Relaxed crystal structures

Cd2Sn2As3P (C2), relaxed in r2SCAN+rVV10:
{"group": "C2", "cell": {"a": 13.294, "b": 6.077, "c": 6.038, "beta": 116.72}, "sites": [["Cd", "4c", 0.1204, 0, 0.8594], ["Sn", "4c", 0.1243, 0.4889, 0.3769], ["As", "2a", 0, 0.7391, 0], ["As", "4c", 0.2504, 0.7399, 0.75], ["P", "2b", 0, 0.2546, 0.5]]}

Rb2InGe4As7 (Cm), relaxed in r2SCAN+rVV10:
{"group": "Cm", "cell": {"a": 16.319, "b": 3.823, "c": 12.392, "beta": 89.85}, "sites": [["Rb", "2a", 0, 0, 0], ["Rb", "2a", 0.4687, 0, 0.5179], ["In", "2a", 0.1939, 0, 0.5747], ["Ge", "2a", 0.067, 0, 0.7141], ["Ge", "2a", 0.2623, 0, 0.0595], ["Ge", "2a", 0.6977, 0, 0.2917], ["Ge", "2a", 0.7627, 0, 0.7955], ["As", "2a", 0.1288, 0, 0.3719], ["As", "2a", 0.3333, 0, 0.8851], ["As", "2a", 0.3787, 0, 0.1923], ["As", "2a", 0.6152, 0, 0.8266], ["As", "2a", 0.6721, 0, 0.0974], ["As", "2a", 0.8033, 0, 0.6073], ["As", "2a", 0.8475, 0, 0.3147]]}

Rb2InGe4As7 (Cm), no spin, relaxed in r2SCAN+rVV10:
{"group": "Cm", "cell": {"a": 16.222, "b": 3.822, "c": 12.427, "beta": 89.52}, "sites": [["Rb", "2a", 0, 0, 0], ["Rb", "2a", 0.4675, 0, 0.5064], ["Ge", "2a", 0.1994, 0, 0.5708], ["Ge", "2a", 0.0765, 0, 0.6975], ["In", "2a", 0.2612, 0, 0.0584], ["Ge", "2a", 0.7019, 0, 0.2937], ["Ge", "2a", 0.7651, 0, 0.791], ["As", "2a", 0.1388, 0, 0.388], ["As", "2a", 0.3386, 0, 0.8684], ["As", "2a", 0.3899, 0, 0.1979], ["As", "2a", 0.6164, 0, 0.8156], ["As", "2a", 0.6595, 0, 0.1088], ["As", "2a", 0.7938, 0, 0.5965], ["As", "2a", 0.8524, 0, 0.3175]]}

Rb2InGe4As7 (Cm), no spin, relaxed in r2SCAN+rVV10:
{"group": "Cm", "cell": {"a": 16.503, "b": 3.824, "c": 12.462, "beta": 88.79}, "sites": [["Rb", "2a", 0, 0, 0], ["Rb", "2a", 0.4581, 0, 0.5098], ["Ge", "2a", 0.1936, 0, 0.5724], ["Ge", "2a", 0.0661, 0, 0.6919], ["Ge", "2a", 0.2606, 0, 0.0629], ["Ge", "2a", 0.6994, 0, 0.2981], ["In", "2a", 0.7574, 0, 0.8006], ["As", "2a", 0.134, 0, 0.3863], ["As", "2a", 0.3373, 0, 0.8976], ["As", "2a", 0.3759, 0, 0.1896], ["As", "2a", 0.5988, 0, 0.8117], ["As", "2a", 0.6707, 0, 0.1064], ["As", "2a", 0.7871, 0, 0.588], ["As", "2a", 0.8475, 0, 0.3142]]}

Rb2InGe4As7 (Cm), relaxed in r2SCAN+rVV10:
{"group": "Cm", "cell": {"a": 27.701, "b": 4.003, "c": 7.725, "beta": 105.4}, "sites": [["Rb", "2a", 0.321, 0, 0.91], ["Rb", "2a", 0.921, 0, 0.4985], ["In", "2a", 0.1735, 0, -0.0137], ["Ge", "2a", 0.1581, 0, 0.471], ["Ge", "2a", 0.5476, 0, 0.1178], ["Ge", "2a", 0.5477, 0, 0.6132], ["Ge", "2a", 0.7672, 0, 0.358], ["As", "2a", 0.4955, 0, -0.1817], ["As", "2a", 0.4938, 0, 0.3119], ["As", "2a", 0.105, 0, 0.1668], ["As", "2a", 0.1047, 0, 0.6739], ["As", "2a", 0.7346, 0, 0.0338], ["As", "2a", 0.7122, 0, 0.5615], ["As", "2a", 0.32, 0, 0.4478]]}

RbSn3As3 (Pnma), relaxed in r2SCAN+rVV10:
{"group": "Pnma", "cell": {"a": 10.404, "b": 4.114, "c": 19.637}, "sites": [["Rb", "4c", 0.2144, 0.25, 0.0407], ["Sn", "4c", 0.0198, 0.25, 0.624], ["Sn", "4c", 0.3219, 0.25, 0.3483], ["Sn", "4c", 0.3968, 0.25, 0.741], ["As", "4c", 0.025, 0.25, 0.877], ["As", "4c", 0.1224, 0.25, 0.4277], ["As", "4c", 0.2641, 0.25, 0.2182]]}
